Relaxed structures from a DFT study of Sn on Ga's site at the threading edge (a-type) dislocation in GaN (P63mc)

They can include metastable forms and reference structures, such as a clean host or a free molecule. Learned potentials proposed many of the starting structures, and made any amorphous part.

The defect in the dipole's cell (Ga339N340Sn, charge -1), relaxed in r2SCAN:
680
Lattice="27.1054 0 -0.0001 1.511 27.6512 -0.0001 0 0 10.3674" pbc="T T T"
Ga 19.519 1.545 0
Ga 16.187 1.609 0.001
Ga 22.856 1.595 0.001
Ga 12.816 1.774 0.002
Ga 26.245 1.753 0.002
Ga 2.554 1.94 0.002
Ga 9.423 1.954 0.002
Ga 5.993 2.129 0
Ga 17.881 4.288 0
Ga 21.16 4.274 0
Ga 4.12 4.738 0.004
Ga 7.865 4.758 0.004
Ga 19.521 7.011 0
Ga 22.717 7.032 -0.001
Ga 16.335 7.074 0
Ga 10.043 7.404 0
Ga 17.974 9.807 0.002
Ga 21.074 9.772 0.001
Ga 24.165 9.847 0.002
Ga 14.912 9.944 0.003
Ga 27.194 10.041 0.002
Ga 11.897 10.133 0.004
Ga 8.969 10.417 0
Ga 19.52 12.545 -0.001
Ga 16.498 12.694 0.001
Ga 13.503 12.899 0.002
Ga 1.444 13.056 0
Ga 10.528 13.125 0.004
Ga 4.452 13.265 0.002
Ga 7.515 13.286 0.003
Ga 15.08 15.668 0.001
Ga 12.081 15.864 0.005
Ga 2.897 15.973 0.003
Ga 9.047 16.015 0.006
Ga 5.97 16.055 0.005
Ga 16.73 18.416 0.007
Ga 25.334 18.474 0.003
Ga 13.695 18.606 0.006
Ga 1.277 18.682 0.004
Ga 10.62 18.748 0.007
Ga 4.382 18.796 0.006
Ga 7.507 18.816 0.006
Ga 2.669 21.493 0.001
Ga 9.11 21.547 0.004
Ga 12.321 21.454 0.003
Ga 5.896 21.562 0.003
Ga 21.028 23.685 0.005
Ga 17.508 23.899 0
Ga 24.549 23.905 0.006
Ga 14.128 24.084 0.002
Ga 27.956 24.105 0.002
Ga 10.799 24.235 0.003
Ga 4.201 24.25 0.002
Ga 7.504 24.292 0.003
Ga 19.342 26.483 0
Ga 22.717 26.482 -0.001
Ga 15.931 26.666 0.002
Ga 26.14 26.662 0.004
Ga 2.444 26.848 0.003
Ga 12.545 26.847 0.003
Ga 5.834 27.002 0.002
Ga 9.171 27.001 0.002
N 17.976 9.811 1.947
N 21.077 9.772 1.945
N 24.171 9.849 1.945
N 14.906 9.952 1.949
N 27.213 10.045 1.944
N 11.878 10.145 1.949
N 3.036 10.374 1.927
N 8.943 10.419 1.928
N 5.989 10.65 1.905
N 19.525 12.553 1.934
N 22.577 12.568 1.933
N 16.502 12.701 1.941
N 25.588 12.76 1.936
N 13.509 12.915 1.947
N 1.439 13.063 1.938
N 10.533 13.135 1.942
N 4.44 13.292 1.933
N 7.528 13.313 1.934
N 21.043 15.268 1.912
N 18.046 15.425 1.925
N 24.035 15.447 1.918
N 15.081 15.686 1.944
N 26.981 15.778 1.939
N 12.085 15.88 1.946
N 2.892 15.988 1.941
N 9.058 16.031 1.945
N 5.973 16.068 1.944
N 19.591 18.065 1.865
N 22.507 18.071 1.861
N 16.693 18.444 1.943
N 25.379 18.496 1.939
N 13.676 18.624 1.947
N 1.301 18.697 1.943
N 4.392 18.803 1.948
N 7.511 18.823 1.95
N 10.617 18.76 1.95
N 18.504 21.211 1.878
N 23.531 21.182 1.887
N 15.441 21.317 1.938
N 26.642 21.362 1.93
N 2.711 21.496 1.949
N 19.519 1.525 1.965
N 16.189 1.586 1.967
N 22.854 1.569 1.967
N 26.25 1.728 1.966
N 12.81 1.755 1.966
N 2.561 1.918 1.969
N 9.416 1.936 1.97
N 5.993 2.098 1.976
N 17.881 4.274 1.962
N 21.162 4.259 1.961
N 24.469 4.331 1.963
N 14.585 4.371 1.964
N 0.729 4.495 1.966
N 11.239 4.541 1.967
N 4.167 4.711 1.975
N 7.816 4.733 1.976
N 19.523 7.004 1.955
N 22.731 7.024 1.955
N 16.323 7.071 1.957
N 25.953 7.138 1.956
N 13.12 7.212 1.959
N 2.092 7.357 1.955
N 9.892 7.416 1.957
N 5.212 7.797 1.955
N 6.78 7.809 1.956
N 9.104 21.547 1.955
N 12.285 21.46 1.951
N 5.908 21.561 1.954
N 21.019 23.624 1.985
N 17.466 23.913 1.964
N 24.58 23.899 1.969
N 14.107 24.079 1.961
N 27.979 24.096 1.961
N 4.209 24.237 1.962
N 10.792 24.225 1.962
N 7.505 24.282 1.963
N 19.344 26.455 1.972
N 22.714 26.451 1.971
N 26.147 26.639 1.967
N 15.921 26.652 1.966
N 2.45 26.825 1.965
N 12.54 26.829 1.966
N 5.832 26.98 1.968
N 9.173 26.982 1.968
Ga 17.849 0.664 2.593
Ga 21.19 0.659 2.593
Ga 14.463 0.835 2.595
Ga 24.585 0.822 2.595
Ga 0.889 1.007 2.596
Ga 11.077 1.014 2.596
Ga 4.307 1.181 2.594
Ga 7.676 1.183 2.594
Ga 16.217 3.434 2.594
Ga 19.519 3.372 2.593
Ga 22.827 3.415 2.594
Ga 12.878 3.593 2.595
Ga 26.183 3.564 2.595
Ga 2.481 3.756 2.599
Ga 9.496 3.777 2.599
Ga 5.993 3.974 2.6
Ga 17.908 6.118 2.594
Ga 21.133 6.101 2.594
Ga 14.686 6.216 2.594
Ga 24.371 6.172 2.593
Ga 0.527 6.331 2.593
Ga 11.449 6.381 2.594
Ga 3.817 6.534 2.595
Ga 8.175 6.558 2.597
Ga 19.519 8.845 2.595
Ga 16.402 8.914 2.597
Ga 22.648 8.864 2.595
Ga 25.757 8.975 2.597
Ga 13.324 9.057 2.598
Ga 1.701 9.183 2.599
Ga 10.292 9.249 2.6
Ga 4.611 9.554 2.594
Ga 7.378 9.572 2.594
Ga 17.979 11.647 2.594
Ga 21.058 11.604 2.591
Ga 24.134 11.683 2.593
Ga 14.946 11.798 2.596
Ga 27.156 11.888 2.593
Ga 11.948 11.998 2.596
Ga 3.009 12.196 2.595
Ga 8.974 12.241 2.596
Ga 5.989 12.407 2.596
Ga 19.51 14.374 2.587
Ga 22.584 14.387 2.586
Ga 16.5 14.539 2.591
Ga 25.592 14.594 2.589
Ga 13.526 14.767 2.595
Ga 1.442 14.897 2.594
Ga 10.53 14.969 2.596
Ga 4.449 15.097 2.597
Ga 7.508 15.118 2.598
Ga 21.054 17.063 2.565
Ga 18.064 17.25 2.596
Ga 24.037 17.261 2.591
Ga 15.128 17.535 2.596
Ga 26.95 17.618 2.595
Ga 12.111 17.719 2.596
Ga 2.87 17.812 2.596
Ga 5.956 17.889 2.597
Ga 9.051 17.855 2.597
Ga 22.427 19.839 2.628
Sn 20.022 20.009 2.593
Ga 16.922 20.275 2.603
Ga 25.169 20.329 2.598
Ga 1.158 20.524 2.587
Ga 13.822 20.46 2.588
Ga 4.325 20.631 2.591
Ga 10.674 20.591 2.592
Ga 7.503 20.653 2.593
Ga 22.936 22.901 2.604
Ga 19.098 22.951 2.598
Ga 15.725 23.128 2.589
Ga 26.345 23.163 2.588
Ga 2.577 23.32 2.59
Ga 12.412 23.288 2.59
Ga 5.868 23.392 2.592
Ga 9.136 23.38 2.592
Ga 21.03 25.523 2.592
Ga 17.578 25.735 2.593
Ga 24.478 25.724 2.593
Ga 14.189 25.909 2.593
Ga 27.894 25.92 2.593
Ga 4.171 26.073 2.593
Ga 7.503 26.122 2.593
Ga 10.827 26.064 2.593
N 17.912 6.121 4.548
N 21.126 6.106 4.547
N 14.71 6.215 4.547
N 24.346 6.176 4.546
N 0.447 6.322 4.543
N 11.532 6.367 4.545
N 3.563 6.492 4.524
N 8.438 6.515 4.525
N 19.516 8.836 4.539
N 16.403 8.901 4.541
N 22.642 8.855 4.538
N 13.339 9.037 4.54
N 25.742 8.961 4.537
N 1.666 9.16 4.534
N 10.333 9.224 4.537
N 4.541 9.537 4.505
N 7.454 9.555 4.506
N 17.968 11.625 4.533
N 21.056 11.587 4.53
N 24.142 11.663 4.531
N 14.931 11.77 4.537
N 27.169 11.864 4.533
N 11.94 11.974 4.539
N 3.008 12.187 4.526
N 8.979 12.232 4.528
N 5.991 12.369 4.516
N 19.499 14.345 4.518
N 22.591 14.362 4.517
N 16.471 14.5 4.528
N 25.619 14.561 4.525
N 13.507 14.74 4.539
N 1.457 14.88 4.532
N 10.518 14.953 4.537
N 4.46 15.077 4.531
N 7.501 15.099 4.532
N 21.039 17.038 4.482
N 18.02 17.185 4.515
N 24.061 17.214 4.511
N 15.11 17.511 4.537
N 26.961 17.601 4.533
N 12.096 17.702 4.542
N 2.88 17.799 4.538
N 9.041 17.843 4.541
N 5.957 17.879 4.54
N 19.603 19.792 4.532
N 22.473 19.781 4.463
N 16.85 20.285 4.541
N 25.212 20.341 4.537
N 1.184 20.525 4.542
N 13.788 20.456 4.544
N 4.333 20.633 4.545
N 10.659 20.59 4.547
N 7.5 20.654 4.547
N 17.844 0.688 4.561
N 21.192 0.686 4.56
N 14.463 0.862 4.558
N 24.586 0.857 4.558
N 0.89 1.042 4.559
N 11.076 1.043 4.56
N 4.313 1.217 4.564
N 7.671 1.217 4.564
N 19.517 3.388 4.555
N 22.825 3.436 4.555
N 16.217 3.451 4.555
N 12.886 3.609 4.556
N 26.176 3.586 4.555
N 2.47 3.773 4.563
N 9.509 3.789 4.564
N 5.995 4.036 4.576
N 19.132 22.942 4.564
N 22.916 22.951 4.566
N 15.724 23.159 4.558
N 26.348 23.199 4.557
N 2.581 23.344 4.555
N 12.407 23.308 4.556
N 5.869 23.409 4.554
N 9.133 23.395 4.554
N 21.028 25.55 4.568
N 17.581 25.758 4.559
N 24.48 25.764 4.559
N 14.185 25.943 4.557
N 27.898 25.961 4.557
N 4.177 26.106 4.558
N 7.503 26.146 4.558
N 10.821 26.093 4.559
Ga 4.885 7.715 5.09
Ga 7.11 7.732 5.091
Ga 19.519 1.542 5.184
Ga 16.188 1.607 5.184
Ga 22.855 1.594 5.184
Ga 12.814 1.776 5.186
Ga 26.246 1.756 5.186
Ga 2.555 1.943 5.186
Ga 9.421 1.957 5.186
Ga 5.993 2.131 5.184
Ga 17.882 4.287 5.183
Ga 21.159 4.273 5.183
Ga 24.461 4.348 5.182
Ga 14.593 4.384 5.182
Ga 0.708 4.509 5.181
Ga 11.261 4.55 5.181
Ga 4.121 4.739 5.187
Ga 7.864 4.759 5.188
Ga 19.522 7.009 5.184
Ga 22.717 7.031 5.183
Ga 16.335 7.072 5.183
Ga 25.908 7.141 5.182
Ga 13.167 7.209 5.182
Ga 1.946 7.349 5.183
Ga 10.043 7.404 5.183
Ga 17.975 9.805 5.186
Ga 21.073 9.77 5.185
Ga 24.164 9.845 5.186
Ga 14.91 9.939 5.187
Ga 27.197 10.036 5.186
Ga 11.896 10.131 5.187
Ga 3.012 10.373 5.182
Ga 8.969 10.417 5.183
Ga 5.99 10.575 5.171
Ga 19.521 12.545 5.183
Ga 22.579 12.564 5.182
Ga 16.491 12.682 5.185
Ga 25.598 12.746 5.184
Ga 13.502 12.896 5.185
Ga 1.445 13.054 5.183
Ga 10.527 13.123 5.187
Ga 4.453 13.264 5.186
Ga 7.515 13.285 5.187
Ga 21.04 15.276 5.166
Ga 18.033 15.399 5.181
Ga 24.045 15.434 5.181
Ga 15.075 15.665 5.181
Ga 26.986 15.765 5.178
Ga 12.077 15.863 5.188
Ga 2.901 15.971 5.187
Ga 9.046 16.013 5.19
Ga 5.971 16.054 5.189
Ga 19.593 18.084 5.172
Ga 22.476 18.102 5.167
Ga 16.708 18.43 5.164
Ga 25.35 18.489 5.157
Ga 13.676 18.61 5.187
Ga 1.295 18.686 5.185
Ga 10.611 18.749 5.19
Ga 4.39 18.796 5.189
Ga 7.507 18.816 5.19
Ga 18.566 21.116 5.191
Ga 23.461 21.119 5.175
Ga 15.416 21.321 5.195
Ga 26.65 21.366 5.195
Ga 2.714 21.501 5.188
Ga 12.274 21.462 5.189
Ga 5.907 21.566 5.188
Ga 9.098 21.55 5.189
Ga 21.03 23.644 5.185
Ga 17.485 23.912 5.186
Ga 24.571 23.919 5.185
Ga 14.109 24.103 5.186
Ga 27.975 24.124 5.186
Ga 10.79 24.243 5.187
Ga 4.209 24.258 5.186
Ga 7.503 24.297 5.187
Ga 19.342 26.475 5.182
Ga 22.717 26.474 5.182
Ga 15.925 26.672 5.187
Ga 26.145 26.669 5.187
Ga 2.45 26.856 5.187
Ga 12.54 26.854 5.187
Ga 5.835 27.006 5.186
Ga 9.169 27.005 5.186
N 19.519 1.524 7.149
N 17.881 4.274 7.146
N 21.162 4.259 7.145
N 24.469 4.331 7.146
N 14.586 4.371 7.147
N 0.729 4.495 7.149
N 19.523 7.005 7.139
N 22.731 7.025 7.139
N 16.323 7.071 7.14
N 25.953 7.139 7.14
N 13.12 7.212 7.143
N 2.092 7.358 7.139
N 9.892 7.415 7.141
N 5.212 7.797 7.139
N 6.78 7.809 7.14
N 17.977 9.811 7.131
N 21.077 9.774 7.129
N 24.17 9.851 7.129
N 14.905 9.951 7.134
N 27.212 10.046 7.129
N 11.878 10.145 7.133
N 3.036 10.374 7.111
N 8.943 10.419 7.112
N 5.988 10.65 7.088
N 19.525 12.555 7.118
N 22.575 12.574 7.117
N 16.5 12.698 7.127
N 25.586 12.764 7.123
N 13.508 12.914 7.131
N 1.438 13.063 7.122
N 10.532 13.135 7.126
N 4.44 13.291 7.117
N 7.527 13.313 7.118
N 21.038 15.283 7.088
N 18.041 15.419 7.116
N 24.031 15.457 7.113
N 15.079 15.683 7.127
N 26.98 15.778 7.121
N 12.084 15.88 7.13
N 2.892 15.988 7.125
N 9.057 16.031 7.129
N 5.972 16.068 7.128
N 19.569 18.093 7.094
N 22.491 18.111 7.089
N 16.679 18.441 7.112
N 25.378 18.496 7.105
N 13.67 18.625 7.131
N 1.3 18.697 7.127
N 4.391 18.804 7.132
N 7.51 18.824 7.134
N 10.614 18.761 7.134
N 18.525 21.164 7.137
N 23.516 21.175 7.125
N 15.436 21.315 7.148
N 26.629 21.355 7.148
N 2.707 21.494 7.141
N 9.102 21.547 7.141
N 12.283 21.46 7.142
N 5.906 21.56 7.141
N 14.109 24.079 7.147
N 27.976 24.094 7.147
N 4.208 24.236 7.147
N 10.793 24.225 7.147
N 7.504 24.282 7.147
N 16.19 1.585 7.15
N 22.854 1.569 7.15
N 26.25 1.728 7.15
N 12.811 1.753 7.151
N 2.561 1.918 7.153
N 9.416 1.935 7.154
N 5.993 2.098 7.16
N 11.24 4.54 7.151
N 4.167 4.711 7.159
N 7.816 4.733 7.16
N 21.026 23.623 7.16
N 17.481 23.896 7.151
N 24.578 23.902 7.15
N 19.344 26.453 7.154
N 22.714 26.451 7.154
N 15.925 26.646 7.151
N 26.147 26.639 7.151
N 2.45 26.825 7.15
N 12.541 26.828 7.15
N 5.832 26.98 7.153
N 9.173 26.981 7.153
Ga 19.907 19.944 7.586
Ga 22.147 19.954 7.604
Ga 21.038 17.086 7.737
Ga 17.848 0.663 7.775
Ga 21.189 0.659 7.775
Ga 14.466 0.831 7.778
Ga 24.585 0.822 7.779
Ga 0.889 1.007 7.78
Ga 11.078 1.013 7.78
Ga 4.307 1.18 7.778
Ga 7.676 1.183 7.778
Ga 16.217 3.434 7.777
Ga 19.518 3.372 7.777
Ga 22.827 3.415 7.777
Ga 12.879 3.592 7.779
Ga 26.183 3.564 7.779
Ga 2.481 3.756 7.783
Ga 9.496 3.776 7.783
Ga 5.993 3.974 7.784
Ga 17.908 6.118 7.778
Ga 21.133 6.102 7.778
Ga 14.686 6.215 7.778
Ga 24.371 6.172 7.777
Ga 0.527 6.331 7.777
Ga 11.449 6.38 7.778
Ga 3.817 6.534 7.779
Ga 8.175 6.558 7.781
Ga 19.519 8.845 7.779
Ga 16.402 8.914 7.781
Ga 22.648 8.865 7.779
Ga 25.756 8.976 7.781
Ga 13.324 9.056 7.782
Ga 1.701 9.184 7.783
Ga 10.292 9.248 7.784
Ga 4.611 9.554 7.777
Ga 7.378 9.572 7.777
Ga 17.98 11.647 7.777
Ga 21.057 11.607 7.775
Ga 24.132 11.686 7.776
Ga 14.944 11.797 7.78
Ga 27.154 11.891 7.777
Ga 11.947 11.998 7.779
Ga 3.008 12.197 7.778
Ga 8.974 12.241 7.78
Ga 5.989 12.406 7.779
Ga 19.513 14.379 7.767
Ga 22.575 14.397 7.765
Ga 16.496 14.537 7.776
Ga 25.588 14.601 7.773
Ga 13.524 14.766 7.777
Ga 1.44 14.897 7.775
Ga 10.529 14.968 7.78
Ga 4.448 15.097 7.781
Ga 7.508 15.118 7.782
Ga 18.048 17.249 7.758
Ga 24.024 17.289 7.753
Ga 15.124 17.535 7.771
Ga 26.943 17.62 7.767
Ga 12.108 17.718 7.779
Ga 2.868 17.812 7.779
Ga 5.955 17.889 7.781
Ga 9.049 17.855 7.781
Ga 16.934 20.261 7.772
Ga 25.121 20.308 7.768
Ga 1.149 20.52 7.779
Ga 13.822 20.456 7.78
Ga 4.322 20.63 7.779
Ga 10.673 20.591 7.78
Ga 7.502 20.652 7.779
Ga 19.134 22.909 7.764
Ga 22.924 22.915 7.767
Ga 15.736 23.128 7.771
Ga 26.336 23.162 7.772
Ga 2.574 23.319 7.775
Ga 12.415 23.288 7.775
Ga 5.867 23.392 7.777
Ga 9.136 23.38 7.777
Ga 21.028 25.523 7.768
Ga 17.586 25.721 7.775
Ga 24.477 25.725 7.777
Ga 14.192 25.907 7.778
Ga 27.892 25.919 7.778
Ga 4.171 26.072 7.778
Ga 7.503 26.122 7.777
Ga 10.828 26.063 7.778
N 17.843 0.693 9.743
N 21.194 0.691 9.743
N 14.465 0.857 9.742
N 24.584 0.852 9.742
N 0.888 1.036 9.744
N 11.079 1.037 9.744
N 4.312 1.213 9.748
N 7.672 1.214 9.748
N 19.517 3.39 9.738
N 22.826 3.437 9.738
N 16.216 3.452 9.739
N 12.886 3.607 9.739
N 26.175 3.585 9.739
N 2.469 3.771 9.747
N 9.51 3.787 9.748
N 17.911 6.122 9.731
N 21.126 6.108 9.731
N 14.71 6.215 9.731
N 24.347 6.177 9.73
N 0.447 6.322 9.727
N 11.533 6.367 9.728
N 3.562 6.492 9.708
N 8.438 6.514 9.709
N 19.515 8.838 9.723
N 16.403 8.903 9.724
N 22.643 8.857 9.722
N 13.341 9.04 9.724
N 25.742 8.963 9.721
N 1.664 9.164 9.718
N 10.333 9.224 9.72
N 4.54 9.538 9.689
N 7.454 9.556 9.69
N 17.968 11.627 9.716
N 21.057 11.589 9.714
N 24.142 11.666 9.714
N 14.937 11.779 9.722
N 27.162 11.874 9.717
N 11.942 11.976 9.723
N 3.006 12.189 9.71
N 8.98 12.233 9.712
N 5.991 12.37 9.7
N 19.499 14.345 9.7
N 22.591 14.363 9.697
N 16.489 14.523 9.715
N 25.599 14.588 9.71
N 13.514 14.745 9.722
N 1.451 14.884 9.715
N 10.521 14.956 9.721
N 4.457 15.079 9.715
N 7.501 15.101 9.716
N 21.042 17.001 9.654
N 18.071 17.242 9.69
N 24.007 17.282 9.684
N 15.138 17.518 9.72
N 26.934 17.607 9.714
N 12.111 17.706 9.726
N 2.867 17.802 9.721
N 9.046 17.845 9.725
N 5.953 17.882 9.724
N 20.237 19.863 9.692
N 21.813 19.871 9.687
N 17.093 20.249 9.725
N 24.967 20.298 9.721
N 13.875 20.451 9.736
N 28.205 20.519 9.732
N 4.307 20.633 9.732
N 10.687 20.59 9.734
N 7.501 20.655 9.733
N 19.19 22.952 9.736
N 22.864 22.958 9.741
N 15.761 23.139 9.74
N 26.311 23.177 9.739
N 2.566 23.336 9.738
N 12.423 23.3 9.739
N 5.865 23.406 9.737
N 9.137 23.392 9.738
N 21.028 25.571 9.748
N 17.591 25.748 9.743
N 24.47 25.753 9.744
N 14.195 25.929 9.742
N 27.889 25.946 9.742
N 4.173 26.099 9.743
N 7.503 26.142 9.742
N 10.825 26.087 9.743
N 5.994 4.034 9.76
Ga 4.884 7.715 10.273
Ga 7.11 7.732 10.275
Ga 19.652 18.091 10.32
Ga 22.418 18.111 10.324
Ga 18.82 21.114 10.321
Ga 23.218 21.119 10.348
Ga 24.461 4.349 10.366
Ga 14.592 4.384 10.366
Ga 0.708 4.509 10.364
Ga 11.261 4.549 10.364
Ga 25.908 7.143 10.365
Ga 13.168 7.211 10.366
Ga 1.944 7.351 10.366
Ga 3.012 10.375 10.366
Ga 5.99 10.575 10.355
Ga 22.581 12.564 10.366
Ga 25.59 12.761 10.366
Ga 21.041 15.255 10.359
Ga 18.054 15.425 10.363
Ga 24.022 15.465 10.356
Ga 26.983 15.767 10.365
Ga 15.549 21.292 10.365
Ga 26.52 21.335 10.357
